Relaxed structures: Ba2Y2Sn2O

In Ba2Y2Sn2O, every Y atom was replaced by Sc or Dy. Each began in the structure of Ba2Y2Sn2O, and the atoms and the lattice relaxed within its symmetry.

Ba2Y2Sn2O (I4/mmm), relaxed in LDA (ABINIT):
{"group": "I4/mmm", "cell": {"a": 4.724, "c": 17.804}, "sites": [["Ba", "4e", 0, 0, 0.1727], ["O", "2a", 0, 0, 0], ["Sn", "4e", 0, 0, 0.3801], ["Y", "4c", 0, 0.5, 0]]}

Ba2Y2Sn2O (I4/mmm), relaxed in OFR2 (VASP):
{"group": "I4/mmm", "cell": {"a": 4.792, "c": 18.011}, "sites": [["Ba", "4e", 0, 0, 0.1722], ["O", "2a", 0, 0, 0], ["Sn", "4e", 0, 0, 0.3804], ["Y", "4c", 0, 0.5, 0]]}

Ba2Sc2Sn2O (I4/mmm), relaxed in PBEsol (VASP):
{"group": "I4/mmm", "cell": {"a": 4.564, "c": 17.852}, "sites": [["Ba", "4e", 0, 0, 0.1692], ["O", "2a", 0, 0, 0], ["Sc", "4c", 0, 0.5, 0], ["Sn", "4e", 0, 0, 0.3871]]}

Ba2Sc2Sn2O (I4/mmm), relaxed in LDA (ABINIT):
{"group": "I4/mmm", "cell": {"a": 4.506, "c": 17.677}, "sites": [["Ba", "4e", 0, 0, 0.1704], ["O", "2a", 0, 0, 0], ["Sc", "4c", 0, 0.5, 0], ["Sn", "4e", 0, 0, 0.3873]]}

Ba2Sc2Sn2O (I4/mmm), relaxed in OFR2 (VASP):
{"group": "I4/mmm", "cell": {"a": 4.587, "c": 17.868}, "sites": [["Ba", "4e", 0, 0, 0.1691], ["O", "2a", 0, 0, 0], ["Sc", "4c", 0, 0.5, 0], ["Sn", "4e", 0, 0, 0.3873]]}

Ba2Sc2Sn2O (I4/mmm), held on the lattice of Ba2Y2Sn2O, relaxed in r2SCAN (VASP):
{"group": "I4/mmm", "cell": {"a": 4.839, "c": 18.254}, "sites": [["Ba", "4e", 0, 0, 0.1618], ["O", "2a", 0, 0, 0], ["Sc", "4c", 0, 0.5, 0], ["Sn", "4e", 0, 0, 0.39]]}

Ba2Sc2Sn2O (I4/mmm), held on the lattice of Ba2Y2Sn2O, relaxed in PBEsol (VASP):
{"group": "I4/mmm", "cell": {"a": 4.772, "c": 17.994}, "sites": [["Ba", "4e", 0, 0, 0.1621], ["O", "2a", 0, 0, 0], ["Sc", "4c", 0, 0.5, 0], ["Sn", "4e", 0, 0, 0.3893]]}

Ba2Sc2Sn2O (I4/mmm), held on the lattice of Ba2Y2Sn2O, relaxed in LDA (ABINIT):
{"group": "I4/mmm", "cell": {"a": 4.724, "c": 17.803}, "sites": [["Ba", "4e", 0, 0, 0.1625], ["O", "2a", 0, 0, 0], ["Sc", "4c", 0, 0.5, 0], ["Sn", "4e", 0, 0, 0.3895]]}

Ba2Sc2Sn2O (I4/mmm), held on the lattice of Ba2Y2Sn2O, relaxed in OFR2 (VASP):
{"group": "I4/mmm", "cell": {"a": 4.792, "c": 18.013}, "sites": [["Ba", "4e", 0, 0, 0.1627], ["O", "2a", 0, 0, 0], ["Sc", "4c", 0, 0.5, 0], ["Sn", "4e", 0, 0, 0.3894]]}
